Relaxed point defects in AgZn2AlO4 (I-42m)

Each is one defect in a periodic cell, named by the atoms that it adds and removes. Nearby atoms may have rearranged, and its site needn't be the most stable one. Unless it was free, the lattice is the bulk crystal's, which may come from another functional.

Zn in place of one Ag atom (Ag15Al16O64Zn33, charge +1), relaxed in r2SCAN:
128
Lattice="0 -9.6329 -8.3551 -9.6329 0 -8.3551 9.6329 0 -8.3551" pbc="T T T"
Zn -0.002 -7.226 -22.948
O 0.969 -8.665 -21.99
Ag -2.409 -7.221 -20.854
Ag 2.412 -7.222 -20.866
O -0.975 -8.659 -19.775
O 3.845 -8.661 -19.781
O 0.973 -5.789 -19.782
Zn 2.411 -9.631 -18.785
Zn -4.825 -7.23 -18.788
Zn 0.003 -7.222 -18.786
Zn -2.403 -4.809 -18.788
O -3.391 -8.197 -17.812
O 1.442 -8.191 -17.808
O 6.262 -8.217 -17.823
O -1.434 -6.241 -17.81
O 3.407 -6.226 -17.787
O 1.416 -3.371 -17.823
Al -7.279 -7.28 -16.687
Al -2.417 -7.216 -16.715
Al 2.417 -7.216 -16.708
Ag 0.002 -4.817 -16.703
Al -2.354 -2.354 -16.687
Ag 4.817 -4.815 -16.633
O 8.365 -8.367 -15.78
O 1.268 -1.267 -15.779
O -6.263 -8.218 -15.599
O -1.442 -8.191 -15.614
O 3.39 -8.197 -15.61
O 6.336 -6.336 -15.587
O -3.405 -6.228 -15.633
O 1.437 -6.244 -15.608
O -1.416 -3.369 -15.599
O 3.297 -3.297 -15.587
Zn -2.411 -9.631 -14.634
Zn -4.819 -7.222 -14.626
Zn -0.002 -7.223 -14.634
Zn 4.824 -7.229 -14.632
Zn -7.221 -4.821 -14.626
Zn -2.411 -4.813 -14.626
Zn 2.403 -4.808 -14.633
Zn -4.813 -2.413 -14.626
Zn 0 -2.41 -14.593
Zn -2.411 -0.001 -14.592
Zn 2.411 0.001 -14.592
O 3.849 -5.783 -13.655
O 5.784 -3.849 -13.652
O -3.844 -8.659 -13.639
O 0.977 -8.657 -13.643
O 5.809 -8.656 -13.629
O -5.793 -5.795 -13.637
O -0.973 -5.788 -13.641
O 8.657 -5.808 -13.632
O -3.838 -3.839 -13.634
O 0.977 -3.824 -13.629
O -0.968 -0.968 -13.637
O 3.826 -0.976 -13.631
Ag 2.412 -7.222 -12.553
Al -4.817 -9.631 -12.535
Ag -2.409 -7.222 -12.543
Al -4.816 -4.818 -12.534
Al -0.002 -4.816 -12.535
Al 4.816 -4.816 -12.533
Ag -2.409 -2.411 -12.51
Ag 2.413 -2.41 -12.499
Al 0 0 -12.517
O -0.967 -8.666 -11.429
O 3.827 -8.659 -11.437
O -3.84 -5.795 -11.431
O 0.975 -5.807 -11.437
O 5.782 -5.783 -11.412
O 3.85 -3.851 -11.41
O -5.793 -3.842 -11.431
O -0.973 -3.846 -11.426
O 8.659 -3.828 -11.437
O -3.846 -0.974 -11.427
O 0.975 -0.976 -11.421
O 5.806 -0.976 -11.437
Zn -2.412 -9.632 -10.474
Zn -0.001 -7.221 -10.474
Zn -4.814 -7.221 -10.44
Zn -7.222 -4.814 -10.439
Zn -2.412 -4.821 -10.44
Zn 2.403 -4.825 -10.432
Zn -4.82 -2.413 -10.44
Zn -0.003 -2.412 -10.43
Zn 4.824 -2.404 -10.432
Zn -2.412 -0.004 -10.43
O -1.415 -6.262 -9.466
O 3.299 -6.335 -9.479
O 1.436 -3.391 -9.457
O 6.336 -3.298 -9.481
O -6.261 -1.416 -9.466
O -1.441 -1.441 -9.451
O 3.392 -1.435 -9.455
O -3.406 -3.407 -9.433
O 1.268 -8.366 -9.289
O 8.365 -1.268 -9.289
Al -2.354 -7.28 -8.381
Ag 4.818 -4.816 -8.421
Al -7.279 -2.354 -8.381
Al -2.417 -2.418 -8.353
Al 2.417 -2.418 -8.359
Ag 0.003 -4.817 -8.347
Ag -4.813 -0.001 -8.349
Ag 0.002 0 -8.347
Ag 4.819 0 -8.348
O -1.436 -3.391 -7.255
O 3.406 -3.407 -7.279
O -3.389 -1.438 -7.253
O 1.443 -1.443 -7.258
O 1.416 -6.266 -7.242
O 6.264 -1.418 -7.243
Zn -2.404 -4.824 -6.277
Zn -4.825 -2.404 -6.277
Zn 0.003 -2.413 -6.279
Zn 2.412 -0.003 -6.279
O 0.975 -3.845 -5.285
O -0.975 -0.976 -5.29
O 3.846 -0.974 -5.286
Al 0.003 -4.819 -4.181
Ag -2.409 -2.41 -4.197
Ag 2.413 -2.411 -4.189
Al 0.001 -0.001 -4.195
Al 4.818 -0.003 -4.18
O 0.968 -0.969 -3.075
Zn 0.001 -2.412 -2.119
Zn 2.413 -0.003 -2.119
Zn 0 0 -0.004

One Ag vacancy (Ag15Al16O64Zn32, charge -1), relaxed in r2SCAN:
127
Lattice="0 -9.6329 -8.3551 -9.6329 0 -8.3551 9.6329 0 -8.3551" pbc="T T T"
O 0.978 -8.652 -21.981
Al -0.002 -9.632 -20.896
O -0.976 -8.659 -19.785
O 3.842 -8.657 -19.786
O 0.975 -5.79 -19.787
Zn 2.407 -9.631 -18.806
Zn -0.001 -7.223 -18.806
Zn -7.275 -9.615 -18.735
Zn -0.018 -2.358 -18.736
O -3.386 -8.2 -17.813
O 1.433 -8.198 -17.811
O 6.248 -8.197 -17.818
O -1.433 -6.246 -17.812
O 3.383 -6.249 -17.811
O 1.436 -3.383 -17.818
Ag -4.83 -9.631 -16.703
Ag 0.001 -9.632 -16.705
Al -2.411 -7.223 -16.715
Al 2.409 -7.223 -16.709
Ag 0.002 -4.802 -16.706
Ag 4.817 -4.815 -16.691
O 8.222 -8.221 -15.654
O 1.411 -1.412 -15.651
O -6.25 -8.196 -15.603
O -1.436 -8.199 -15.613
O 3.383 -8.202 -15.61
O -3.383 -6.252 -15.607
O 6.254 -6.255 -15.617
O 1.431 -6.25 -15.609
O -1.437 -3.385 -15.605
O 3.378 -3.379 -15.618
Zn 7.274 -9.615 -14.686
Zn 0.016 -2.359 -14.684
Zn -2.41 -9.631 -14.615
Zn -4.824 -7.227 -14.622
Zn -0.003 -7.225 -14.615
Zn 4.828 -7.233 -14.621
Zn -2.406 -4.809 -14.624
Zn 2.399 -4.804 -14.622
Zn 7.229 -4.828 -14.619
Zn 4.802 -2.401 -14.62
O -3.842 -8.655 -13.633
O 0.975 -8.657 -13.635
O 5.801 -8.668 -13.64
O -5.791 -5.789 -13.633
O -0.978 -5.79 -13.635
O 3.838 -5.793 -13.638
O 8.668 -5.799 -13.64
O -3.842 -3.84 -13.632
O 0.964 -3.832 -13.639
O 5.791 -3.839 -13.634
O -0.979 -0.978 -13.629
O 3.831 -0.964 -13.64
Al 4.816 -9.631 -12.534
Ag -7.229 -7.228 -12.541
Ag -2.403 -7.228 -12.512
Ag 2.407 -7.226 -12.506
Ag 7.227 -7.226 -12.55
Al -4.817 -4.815 -12.534
Al 0.001 -4.817 -12.534
Al 4.814 -4.817 -12.535
Ag -7.228 -2.402 -12.512
Ag -2.402 -2.402 -12.54
Ag 2.406 -2.405 -12.549
Ag 7.227 -2.405 -12.506
O -0.979 -8.656 -11.437
O 3.832 -8.669 -11.426
O -3.844 -5.79 -11.434
O 0.963 -5.801 -11.426
O 5.79 -5.793 -11.433
O -5.79 -3.842 -11.432
O -0.977 -3.844 -11.431
O 3.838 -3.842 -11.431
O 8.668 -3.833 -11.426
O -3.844 -0.976 -11.432
O 0.972 -0.974 -11.431
O 5.799 -0.965 -11.427
Zn -0.004 -2.408 -10.45
Zn 0.016 -7.274 -10.38
Zn -4.811 -7.227 -10.441
Zn 4.803 -7.231 -10.445
Zn -7.229 -4.81 -10.441
Zn -2.407 -4.823 -10.441
Zn 2.399 -4.829 -10.443
Zn 7.229 -4.805 -10.447
Zn -4.824 -2.403 -10.441
Zn 4.826 -2.402 -10.446
Zn -2.411 -0.001 -10.45
Zn 7.273 -0.018 -10.381
O -1.436 -6.247 -9.461
O -3.384 -3.381 -9.458
O 1.43 -3.384 -9.458
O 6.252 -3.379 -9.45
O -6.248 -1.434 -9.459
O -1.435 -1.432 -9.452
O 3.384 -1.43 -9.457
O 1.411 -8.221 -9.412
O 3.38 -6.252 -9.447
O 8.222 -1.411 -9.413
Al -2.391 -7.242 -8.357
Al 2.39 -7.241 -8.354
Ag 4.818 -4.815 -8.363
Al -7.243 -2.389 -8.356
Al -2.411 -2.409 -8.352
Al 2.409 -2.409 -8.36
Al 7.241 -2.391 -8.356
Ag 0 -4.83 -8.349
Ag 4.831 0 -8.35
O -1.434 -3.385 -7.253
O 3.381 -3.381 -7.254
O -3.386 -1.433 -7.252
O 1.433 -1.435 -7.257
O 1.436 -6.248 -7.248
O 6.249 -1.437 -7.249
Zn -0.018 -7.273 -6.329
Zn 2.405 -4.821 -6.268
Zn 0 -2.409 -6.259
Zn 4.822 -2.405 -6.269
Zn -7.277 -0.016 -6.327
Zn 2.407 -0.001 -6.26
O 0.977 -3.84 -5.278
O -0.976 -0.974 -5.281
O 3.842 -0.976 -5.28
Al -0.002 -4.815 -4.179
Al -4.817 -0.001 -4.179
Al -0.001 0 -4.172
O 0.978 -0.978 -3.083
